Relaxed surfaces of NiPt2AgAu (Cmmm)

Miller indices refer to the conventional cell with roughly a = 4.0 Å, b = 19.4 Å, c = 4.0 Å. A slab's termination, or an adsorbate's site, needn't be the most stable one. Unless it was free, the lattice is the bulk crystal's, which may come from another functional.

A (010) slab (4 Ag, 4 Au, 4 Ni and 8 Pt atoms), relaxed in RPBE:
20
Lattice="4.0146 0 0 0 4.0252 0 0 0 31.9541" pbc="T T F"
Ag 2.007 0 7.169
Au 0 2.013 7.285
Pt 0 0 9.351
Pt 2.007 2.013 9.351
Ni 2.007 0 11.043
Ni 0 2.013 11.041
Pt 0 0 12.727
Pt 2.007 2.013 12.736
Ag 2.007 0 14.88
Au 0 2.013 14.864
Ag 0 0 17.074
Au 2.007 2.013 17.09
Pt 2.007 0 19.227
Pt 0 2.013 19.218
Ni 0 0 20.911
Ni 2.007 2.013 20.913
Pt 2.007 0 22.603
Pt 0 2.013 22.604
Au 2.007 2.013 24.669
Ag 0 0 24.785

A (010) slab with O added as an adsorbate (16 Ag, 16 Au, 16 Ni, 1 O and 32 Pt atoms, net moment 0.1 μB), relaxed in RPBE with the first 40 atoms held:
81
Lattice="0 8.0503 0 -8.0292 -4.0252 0 0 0 31.9541" pbc="T T F"
Ag -6.022 0 5.919
Ag -2.007 0 5.919
Ag -6.022 4.025 5.919
Ag -2.007 4.025 5.919
Au -4.015 -2.013 6.035
Au -4.015 2.013 6.035
Au 0 2.013 6.035
Au 0 6.038 6.035
Pt -6.022 -2.013 8.101
Pt -4.015 0 8.101
Pt 0 0 8.101
Pt -6.022 2.013 8.101
Pt -2.007 2.013 8.101
Pt -4.015 4.025 8.101
Pt 0 4.025 8.101
Pt -2.007 6.038 8.101
Ni -4.015 -2.013 9.791
Ni -6.022 0 9.793
Ni -2.007 0 9.793
Ni -4.015 2.013 9.791
Ni 0 2.013 9.791
Ni -6.022 4.025 9.793
Ni -2.007 4.025 9.793
Ni 0 6.038 9.791
Pt -6.022 -2.013 11.486
Pt -4.015 0 11.477
Pt 0 0 11.477
Pt -6.022 2.013 11.486
Pt -2.007 2.013 11.486
Pt -4.015 4.025 11.477
Pt 0 4.025 11.477
Pt -2.007 6.038 11.486
Au -4.015 -2.013 13.614
Ag -6.022 0 13.63
Ag -2.007 0 13.63
Au -4.015 2.013 13.614
Au 0 2.013 13.614
Ag -6.022 4.025 13.63
Ag -2.007 4.025 13.63
Au 0 6.038 13.614
Au -6.022 -2.02 15.841
Ag -8.028 0 15.817
Ag -4.015 0 15.817
Ag -0.003 0 15.836
Au -6.022 2.02 15.841
Au -2.007 2.013 15.846
Ag -4.012 4.025 15.836
Au -2.007 6.038 15.846
Pt -8.028 -2.009 17.973
Pt -4.016 -2.009 17.973
Pt -6.022 0 17.954
Pt -2.024 0 17.98
Pt -8.028 2.009 17.973
Pt -4.016 2.009 17.973
Pt -6.022 4.025 17.992
Pt -1.99 4.025 17.98
Ni -0.031 0 19.648
Ni -3.983 4.025 19.648
Ni -6.022 -1.958 19.669
Ni -7.996 0 19.681
Ni -4.048 0 19.681
Ni -6.022 1.958 19.669
Ni -2.007 2.013 19.67
Ni -2.007 6.038 19.67
Pt -6.022 4.025 21.245
Pt -8.025 -2.018 21.348
Pt -8.025 2.018 21.348
Pt -4.019 2.018 21.348
Pt -4.019 6.032 21.348
Pt -2.013 0 21.376
Pt -2.002 4.025 21.376
Pt -6.022 0 21.507
Au -6.022 -2.069 23.437
Au -2.007 2.013 23.414
Au -6.022 2.069 23.437
Au -2.007 6.038 23.414
Ag -4.007 0 23.572
Ag -0.095 0 23.604
Ag -3.919 4.025 23.604
Ag -0.007 4.025 23.572
O -6.022 4.025 24.603

A (010) slab with O2H added as an adsorbate (16 Ag, 16 Au, 1 H, 16 Ni, 2 O and 32 Pt atoms), relaxed in RPBE with the first 40 atoms held:
83
Lattice="0 8.0503 0 -8.0292 -4.0252 0 0 0 31.9541" pbc="T T F"
Ag -6.022 0 5.919
Ag -2.007 0 5.919
Ag -6.022 4.025 5.919
Ag -2.007 4.025 5.919
Au -4.015 -2.013 6.035
Au -4.015 2.013 6.035
Au 0 2.013 6.035
Au 0 6.038 6.035
Pt -6.022 -2.013 8.101
Pt -4.015 0 8.101
Pt 0 0 8.101
Pt -6.022 2.013 8.101
Pt -2.007 2.013 8.101
Pt -4.015 4.025 8.101
Pt 0 4.025 8.101
Pt -2.007 6.038 8.101
Ni -4.015 -2.013 9.791
Ni -6.022 0 9.793
Ni -2.007 0 9.793
Ni -4.015 2.013 9.791
Ni 0 2.013 9.791
Ni -6.022 4.025 9.793
Ni -2.007 4.025 9.793
Ni 0 6.038 9.791
Pt -6.022 -2.013 11.486
Pt -4.015 0 11.477
Pt 0 0 11.477
Pt -6.022 2.013 11.486
Pt -2.007 2.013 11.486
Pt -4.015 4.025 11.477
Pt 0 4.025 11.477
Pt -2.007 6.038 11.486
Au -4.015 -2.013 13.614
Ag -6.022 0 13.63
Ag -2.007 0 13.63
Au -4.015 2.013 13.614
Au 0 2.013 13.614
Ag -6.022 4.025 13.63
Ag -2.007 4.025 13.63
Au 0 6.038 13.614
Au -6.026 -2.009 15.843
Ag -4.019 0.003 15.825
Ag -0.005 0.001 15.825
Au -6.026 2.014 15.843
Au -2.012 2.015 15.846
Ag -4.018 4.026 15.825
Ag -0.005 4.027 15.826
Au -2.011 6.04 15.843
Pt -4.019 -2.01 17.967
Pt -6.028 0.002 17.983
Pt -2.015 0.002 17.979
Pt -4.025 2.012 17.974
Pt -0.008 2.015 17.968
Pt -6.029 4.026 17.971
Pt -2.015 4.028 17.982
Pt -0.005 6.038 17.969
Ni -6.028 -2.021 19.656
Ni -4.018 -0.003 19.67
Ni -0.006 0 19.658
Ni -6.035 2.005 19.673
Ni -2.016 2.014 19.664
Ni -4.025 4.031 19.661
Ni -0.008 4.033 19.667
Ni -2.017 6.042 19.668
Pt -4.026 2.018 21.348
Pt -0.003 2.009 21.349
Pt -4.038 -2.018 21.369
Pt -6.028 -0.04 21.366
Pt -2.005 0.005 21.362
Pt -6.032 4.036 21.356
Pt -2.022 4.034 21.356
Pt -0.006 6.048 21.359
Au -6.026 1.98 23.379
Au -1.999 2.03 23.403
Au -2.036 6.054 23.416
Au -6.022 -1.894 23.471
Ag -0.053 4.073 23.546
Ag -3.976 0.045 23.552
Ag -4.016 4.012 23.573
Ag -0.012 8.031 23.595
O -6.62 -2.867 25.348
O -5.448 4.444 25.878
H -5.877 3.61 26.152

A (010) slab with O2H added as an adsorbate (16 Ag, 16 Au, 1 H, 16 Ni, 2 O and 32 Pt atoms, net moment 0.1 μB), relaxed in RPBE with the first 40 atoms held:
83
Lattice="0 8.0503 0 -8.0292 -4.0252 0 0 0 31.9541" pbc="T T F"
Ag -6.022 0 5.919
Ag -2.007 0 5.919
Ag -6.022 4.025 5.919
Ag -2.007 4.025 5.919
Au -4.015 -2.013 6.035
Au -4.015 2.013 6.035
Au 0 2.013 6.035
Au 0 6.038 6.035
Pt -6.022 -2.013 8.101
Pt -4.015 0 8.101
Pt 0 0 8.101
Pt -6.022 2.013 8.101
Pt -2.007 2.013 8.101
Pt -4.015 4.025 8.101
Pt 0 4.025 8.101
Pt -2.007 6.038 8.101
Ni -4.015 -2.013 9.791
Ni -6.022 0 9.793
Ni -2.007 0 9.793
Ni -4.015 2.013 9.791
Ni 0 2.013 9.791
Ni -6.022 4.025 9.793
Ni -2.007 4.025 9.793
Ni 0 6.038 9.791
Pt -6.022 -2.013 11.486
Pt -4.015 0 11.477
Pt 0 0 11.477
Pt -6.022 2.013 11.486
Pt -2.007 2.013 11.486
Pt -4.015 4.025 11.477
Pt 0 4.025 11.477
Pt -2.007 6.038 11.486
Au -4.015 -2.013 13.614
Ag -6.022 0 13.63
Ag -2.007 0 13.63
Au -4.015 2.013 13.614
Au 0 2.013 13.614
Ag -6.022 4.025 13.63
Ag -2.007 4.025 13.63
Au 0 6.038 13.614
Ag -8.028 -4.025 15.825
Au -6.022 -2.012 15.844
Ag -8.028 0 15.825
Ag -4.016 0.002 15.827
Au -6.021 2.011 15.847
Au -2.008 2.012 15.843
Ag -4.015 4.024 15.825
Au -2.008 6.037 15.843
Pt -4.016 -2.012 17.966
Pt -6.022 0 17.986
Pt -2.005 0.001 17.974
Pt -8.028 2.013 17.968
Pt -4.012 2.015 17.977
Pt 0 2.014 17.969
Pt -6.02 4.026 17.978
Pt -2.008 4.027 17.978
Ni -8.026 -4.022 19.66
Ni -6.016 -2.016 19.67
Ni -4.01 -0.007 19.663
Ni -6.022 2.018 19.667
Ni -1.998 2.023 19.669
Ni -4.015 4.033 19.669
Ni -0.009 4.019 19.667
Ni -2.006 6.043 19.659
Pt -6.025 -0.006 21.344
Pt -4.005 2.015 21.341
Pt -1.996 -0.005 21.354
Pt -0.001 2.004 21.365
Pt -6.031 4.028 21.366
Pt -2.007 4.057 21.374
Pt -3.992 6.039 21.37
Pt -0.01 6.045 21.356
Au -5.995 -2.003 23.419
Au -6.023 1.989 23.388
Au -2.016 2.03 23.397
Ag -8.01 -0.029 23.543
Ag -4.019 0.019 23.528
Au -2.068 5.969 23.487
Ag -7.991 -3.989 23.608
Ag -4.059 3.984 23.557
O -1.288 6.986 25.3
O -0.49 6.095 26.163
H -1.161 5.87 26.837
